Relaxed structures from a DFT study of the reaction O-SiMe2(NMe2)* + H2O2 → O-SiMe(NMe2)(OMe)* + H2O (oxidant's insertion; following O-H* + SiMe2(NMe2)2 → O-SiMe2(NMe2)* + HNMe2; the grafted Si is bonded to one O of the surface) on α-cristobalite SiO2(101) with 4.9 single silanols per nm²

They can include metastable forms and reference structures, such as a clean host or a free molecule. Learned potentials proposed many of the starting structures, and made any amorphous part.

A slab (C4H27NO65Si33), relaxed in r2SCAN+rVV10 with the first 40 atoms held:
130
Lattice="12.8567 0 0 -2.0524 12.6918 0 0 0 27.5" pbc="T T F"
H 7.08 2.814 6
H 3.353 5.987 6
H -0.375 9.16 6
H 8.755 12.333 6
H 1.73 0.184 6.474
H 10.859 3.357 6.474
H 7.132 6.53 6.474
H 3.405 9.703 6.474
O 5.86 1.102 7.332
O 2.133 4.275 7.332
O 11.262 7.448 7.332
O 7.535 10.621 7.332
Si 6.589 2.542 7.355
Si 2.862 5.715 7.355
Si -0.866 8.888 7.355
Si 8.264 12.061 7.355
Si 2.254 0.295 7.843
O 9.267 0.518 7.773
Si 11.383 3.467 7.843
O 5.539 3.691 7.773
Si 7.656 6.64 7.843
O 1.812 6.864 7.773
Si 3.929 9.813 7.843
O 10.941 10.037 7.773
O 0 2.816 7.898
O 9.129 5.989 7.898
O 5.402 9.162 7.898
O 1.675 12.335 7.898
Si 5.232 0.017 8.345
O 2.383 1.84 8.29
Si 1.505 3.19 8.345
O 11.512 5.013 8.29
Si 10.634 6.363 8.345
O 7.785 8.186 8.29
Si 6.907 9.536 8.345
O 4.058 11.358 8.29
O 7.806 2.577 8.414
O 4.078 5.75 8.414
O 0.351 8.923 8.414
O 9.481 12.096 8.414
Si 9.107 1.721 8.848
Si 10.776 11.238 8.85
O 10.408 2.677 8.863
Si 5.377 4.889 8.854
O 6.678 5.846 8.865
Si 1.651 8.069 8.861
O 2.957 9.018 8.862
O -0.774 12.19 8.865
O 5.279 0.653 9.822
O 1.532 3.825 9.828
O 10.657 7.005 9.823
O 6.912 10.158 9.833
O 8.928 1.15 10.348
O 5.184 4.288 10.343
O 10.536 10.671 10.342
O 1.46 7.551 10.384
Si 4.59 0.382 11.248
O 0.065 2.166 11.239
O 9.163 5.363 11.225
O 1.77 11.65 11.2
Si 0.866 3.574 11.27
Si 9.974 6.766 11.259
O 5.478 8.526 11.318
Si 6.26 9.943 11.291
O 3.551 1.584 11.547
O -0.138 4.792 11.609
O 8.97 7.982 11.598
O 5.26 11.169 11.609
Si 9.4 1.386 11.877
Si 5.642 4.494 11.884
Si 1.913 7.745 11.932
Si 11.052 10.867 11.863
O -0.333 10.24 12.019
O 7.125 3.909 12.142
O 10.86 0.759 12.151
O 9.527 2.955 12.238
O 5.733 6.062 12.24
O 3.38 7.124 12.171
O -1.676 12.43 12.255
O 5.733 0.421 12.394
Si 12.411 1.121 12.375
O 2.022 3.559 12.404
Si 8.667 4.315 12.363
O 11.128 6.758 12.392
Si 4.937 7.455 12.417
O 2.013 9.295 12.39
O 7.44 9.98 12.398
Si 1.18 10.686 12.375
Si 3.341 2.673 12.728
Si 5.035 12.296 12.748
O 8.329 0.638 12.827
O 4.605 3.68 12.829
Si -0.396 5.914 12.75
Si 8.748 9.1 12.75
O 10.027 10.086 12.844
O 0.856 6.929 12.853
O -0.21 1.798 13.843
O 8.895 4.998 13.829
O 1.255 11.521 13.756
O 5.152 8.037 13.914
H 3.164 0.903 14.057
O 3.048 1.867 14.116
H 0.699 1.761 14.17
H 9.807 4.971 14.153
O -0.745 5.183 14.166
H 6.06 8.203 14.199
O 8.406 8.375 14.169
O 4.857 11.572 14.172
H -0.385 4.301 14.305
H 8.719 7.472 14.291
H 1.92 11.327 14.512
H 3.522 9.244 15.108
H 5.455 1.438 15.361
H 1.825 9.21 15.616
H 7.023 10.597 15.571
H 7.18 1.464 15.713
Si 4.324 11.857 15.69
C 2.817 9.601 15.858
N 2.775 11.073 15.858
C 6.234 0.983 15.979
C 6.768 11.094 16.51
H 7.186 12.106 16.499
O 5.358 11.117 16.706
H 0.85 11.177 16.683
H 3.121 9.211 16.834
H 1.787 12.667 16.823
C 1.847 11.58 16.874
H 6.025 1.22 17.023
H 7.213 10.541 17.337
H 2.147 11.289 17.888

A slab (C4H27NO65Si33), relaxed in r2SCAN+rVV10 with the first 40 atoms held:
130
Lattice="12.8567 0 0 -2.0524 12.6918 0 0 0 27.5" pbc="T T F"
H 7.08 2.814 6
H 3.353 5.987 6
H -0.375 9.16 6
H 8.755 12.333 6
H 1.73 0.184 6.474
H 10.859 3.357 6.474
H 7.132 6.53 6.474
H 3.405 9.703 6.474
O 5.86 1.102 7.332
O 2.133 4.275 7.332
O 11.262 7.448 7.332
O 7.535 10.621 7.332
Si 6.589 2.542 7.355
Si 2.862 5.715 7.355
Si -0.866 8.888 7.355
Si 8.264 12.061 7.355
Si 2.254 0.294 7.843
O 9.266 0.518 7.774
Si 11.383 3.467 7.843
O 5.539 3.691 7.774
Si 7.656 6.64 7.843
O 1.812 6.864 7.774
Si 3.929 9.813 7.843
O 10.942 10.037 7.774
O 0 2.816 7.898
O 9.129 5.989 7.898
O 5.402 9.162 7.898
O 1.675 12.335 7.898
Si 5.232 0.017 8.345
O 2.383 1.84 8.29
Si 1.505 3.19 8.345
O 11.512 5.013 8.29
Si 10.634 6.363 8.345
O 7.785 8.186 8.29
Si 6.907 9.536 8.345
O 4.058 11.358 8.29
O 7.806 2.577 8.414
O 4.078 5.75 8.414
O 0.351 8.923 8.414
O 9.48 12.096 8.414
Si 9.108 1.72 8.848
Si 5.379 4.891 8.848
Si 10.774 11.236 8.848
O 10.407 2.678 8.864
O 6.679 5.85 8.864
Si 1.651 8.066 8.858
O 2.954 9.02 8.863
O -0.775 12.187 8.867
O 5.24 0.648 9.828
O 1.548 3.823 9.829
O 10.674 7.01 9.82
O 6.9 10.18 9.829
O 8.943 1.14 10.346
O 5.211 4.284 10.334
O 10.509 10.654 10.328
O 1.477 7.507 10.366
O 0.136 2.131 11.245
O 9.218 5.346 11.223
Si 4.613 0.406 11.294
Si 0.901 3.556 11.279
Si 10.013 6.756 11.262
O 5.501 8.538 11.309
Si 6.29 9.949 11.303
O 1.82 11.663 11.316
O 3.593 1.608 11.647
O -0.13 4.753 11.618
O 8.995 7.953 11.615
O 5.29 11.153 11.703
Si 11.089 10.819 11.829
Si 9.465 1.37 11.861
Si 5.707 4.511 11.857
Si 1.959 7.696 11.905
O -0.3 10.168 11.889
O 10.923 0.733 12.109
O 7.178 3.894 12.12
O 3.433 7.076 12.133
O 9.592 2.939 12.219
O 5.828 6.082 12.192
O -1.618 12.377 12.227
O 2.062 9.247 12.338
O 5.816 0.483 12.375
Si 12.478 1.07 12.363
O 2.05 3.577 12.418
Si 8.723 4.291 12.351
O 11.174 6.75 12.388
Si 4.981 7.443 12.39
O 7.492 9.973 12.384
Si 1.179 10.608 12.38
Si -0.36 5.891 12.748
O 8.41 0.637 12.839
Si 3.391 2.745 12.786
O 4.663 3.749 12.825
O 0.914 6.88 12.84
Si 8.787 9.086 12.754
O 10.086 10.044 12.84
Si 5.083 12.336 12.781
O -0.151 1.717 13.843
O 8.939 4.949 13.831
O 1.079 11.265 13.837
O 5.189 8.007 13.898
H 9.853 4.934 14.148
H 0.741 1.62 14.203
O 3.115 2.103 14.247
O -0.721 5.183 14.174
H 6.101 8.166 14.174
O 8.421 8.378 14.177
H 8.781 7.499 14.334
O 4.853 11.741 14.265
H -0.3 4.337 14.36
H 6.862 2.255 14.535
H 1.803 11.259 14.525
H 3.82 1.562 14.646
H 3.777 9.479 15.104
C 6.229 2.222 15.426
H 5.535 3.059 15.389
O 5.457 1.012 15.46
Si 4.12 12.229 15.638
H 2.134 9.179 15.678
C 3.06 9.723 15.887
N 2.785 11.164 15.908
H 6.851 2.308 16.319
H 8.28 0.208 16.728
H 3.452 9.37 16.85
H 0.87 11.005 16.752
C 1.816 11.517 16.948
H 1.629 12.59 16.941
C 5.387 12.252 16.983
H 5.79 11.247 17.127
H 2.163 11.223 17.947
H 4.968 12.591 17.933

A slab (C4H27NO65Si33), relaxed in r2SCAN+rVV10 with the first 40 atoms held:
130
Lattice="12.8567 0 0 -2.0524 12.6918 0 0 0 27.5" pbc="T T F"
H 7.08 2.814 6
H 3.353 5.987 6
H -0.375 9.16 6
H 8.755 12.333 6
H 1.73 0.184 6.474
H 10.859 3.357 6.474
H 7.132 6.53 6.474
H 3.405 9.703 6.474
O 5.86 1.102 7.332
O 2.133 4.275 7.332
O 11.262 7.448 7.332
O 7.535 10.621 7.332
Si 6.589 2.542 7.355
Si 2.862 5.715 7.355
Si -0.866 8.888 7.355
Si 8.264 12.061 7.355
Si 2.254 0.294 7.843
O 9.266 0.518 7.774
Si 11.383 3.467 7.843
O 5.539 3.691 7.774
Si 7.656 6.64 7.843
O 1.812 6.864 7.774
Si 3.929 9.813 7.843
O 10.942 10.037 7.774
O 0 2.816 7.898
O 9.129 5.989 7.898
O 5.402 9.162 7.898
O 1.675 12.335 7.898
Si 5.232 0.017 8.345
O 2.383 1.84 8.29
Si 1.505 3.19 8.345
O 11.512 5.013 8.29
Si 10.634 6.363 8.345
O 7.785 8.186 8.29
Si 6.907 9.536 8.345
O 4.058 11.358 8.29
O 7.806 2.577 8.414
O 4.078 5.75 8.414
O 0.351 8.923 8.414
O 9.48 12.096 8.414
Si 9.106 1.722 8.85
Si 5.371 4.888 8.849
O 10.408 2.676 8.865
O 6.679 5.84 8.867
Si 1.653 8.069 8.86
O 2.957 9.02 8.861
Si 10.776 11.239 8.851
O -0.774 12.189 8.865
O 5.296 0.655 9.82
O 1.534 3.826 9.827
O 10.669 6.973 9.839
O 6.919 10.158 9.835
O 5.125 4.28 10.324
O 10.535 10.679 10.346
O 8.918 1.167 10.355
O 1.483 7.546 10.38
Si 4.608 0.364 11.243
O 0.083 2.153 11.232
O 1.788 11.635 11.171
Si 0.882 3.564 11.275
O 9.178 5.35 11.274
Si 10.022 6.735 11.294
O 5.539 8.473 11.303
Si 6.288 9.908 11.296
O 3.564 1.556 11.552
O -0.121 4.775 11.633
O 9.025 7.962 11.624
O 5.265 11.107 11.645
Si 5.633 4.445 11.849
Si 9.397 1.367 11.887
Si 1.949 7.747 11.923
Si 11.07 10.867 11.863
O 7.113 3.815 11.999
O -0.315 10.235 11.994
O 10.866 0.749 12.121
O 5.759 6.004 12.236
O 3.418 7.123 12.164
O 9.504 2.926 12.315
Si 8.62 4.278 12.344
O -1.664 12.428 12.268
O 5.75 0.385 12.391
Si 12.414 1.116 12.367
O 2.045 3.534 12.399
O 11.171 6.71 12.427
Si 4.983 7.412 12.404
O 2.047 9.299 12.374
O 7.471 9.95 12.4
Si 1.198 10.678 12.352
Si 3.353 2.642 12.734
O 8.344 0.587 12.83
O 4.626 3.64 12.832
Si -0.329 5.894 12.792
O 0.892 6.949 12.846
Si 8.787 9.086 12.763
Si 5.042 12.254 12.762
O 10.056 10.084 12.855
O 1.268 11.518 13.73
O -0.255 1.811 13.833
O 8.741 5.024 13.792
O 5.231 7.993 13.9
H 3.152 0.869 14.048
O 3.065 1.836 14.121
H 0.648 1.823 14.178
O -0.466 5.189 14.242
H 6.15 8.142 14.158
O 8.444 8.365 14.186
O 4.857 11.563 14.202
H -0.579 4.233 14.251
H 8.831 7.494 14.327
H 1.921 11.299 14.495
H 8.704 4.481 14.582
H 3.579 9.221 15.014
H 5.324 1.372 15.484
H 1.886 9.106 15.518
H 6.779 10.337 15.458
Si 4.305 11.828 15.714
H 7.063 1.451 15.795
C 2.861 9.532 15.773
N 2.764 11 15.817
C 6.139 0.932 16.064
H 5.913 9.202 16.518
C 6.358 10.199 16.456
H 3.173 9.124 16.741
H 0.847 10.993 16.669
O 5.389 11.199 16.75
H 1.718 12.52 16.841
C 1.828 11.436 16.859
H 5.951 1.123 17.122
H 7.157 10.276 17.192
H 2.154 11.129 17.86
